Relaxed crystal structures

Mo2CrSi2 (P4/mbm), relaxed in r2SCAN:
{"group": "P4/mbm", "cell": {"a": 6.476, "c": 3.339}, "sites": [["Cr", "2a", 0, 0, 0], ["Mo", "4h", 0.1667, 0.6667, 0.5], ["Si", "4g", 0.368, 0.868, 0]]}

Mo2CrSi2 (P4/mbm), relaxed in PBEsol:
{"group": "P4/mbm", "cell": {"a": 6.359, "c": 3.356}, "sites": [["Cr", "2a", 0, 0, 0], ["Mo", "4h", 0.1657, 0.6657, 0.5], ["Si", "4g", 0.3656, 0.8656, 0]]}

Mo2FeBe2 (P4/mbm), relaxed in r2SCAN:
{"group": "P4/mbm", "cell": {"a": 5.984, "c": 3.234}, "sites": [["Fe", "2a", 0, 0, 0], ["Mo", "4h", 0.1786, 0.6786, 0.5], ["Be", "4g", 0.3806, 0.8806, 0]]}

Mo3Fe2 (P4/m), relaxed in r2SCAN:
{"group": "P4/m", "cell": {"a": 6.835, "c": 3.062}, "sites": [["Mo", "1a", 0, 0, 0], ["Mo", "1c", 0.5, 0.5, 0], ["Mo", "4k", 0.1336, 0.3021, 0.5], ["Fe", "4j", 0.1562, 0.6068, 0]]}

Mo3Fe2 (P4/mbm), no spin, relaxed in r2SCAN:
{"group": "P4/mbm", "cell": {"a": 6.956, "c": 2.79}, "sites": [["Mo", "2a", 0, 0, 0], ["Mo", "4h", 0.1681, 0.6681, 0.5], ["Fe", "4g", 0.3701, 0.8701, 0]]}

VMo2Si2 (P4/mbm), relaxed in r2SCAN:
{"group": "P4/mbm", "cell": {"a": 6.497, "c": 3.311}, "sites": [["V", "2a", 0, 0, 0], ["Mo", "4h", 0.1662, 0.6662, 0.5], ["Si", "4g", 0.368, 0.868, 0]]}

VMo2Ge2 (P4/mbm), relaxed in r2SCAN:
{"group": "P4/mbm", "cell": {"a": 6.692, "c": 3.364}, "sites": [["V", "2a", 0, 0, 0], ["Mo", "4h", 0.161, 0.661, 0.5], ["Ge", "4g", 0.3613, 0.8613, 0]]}
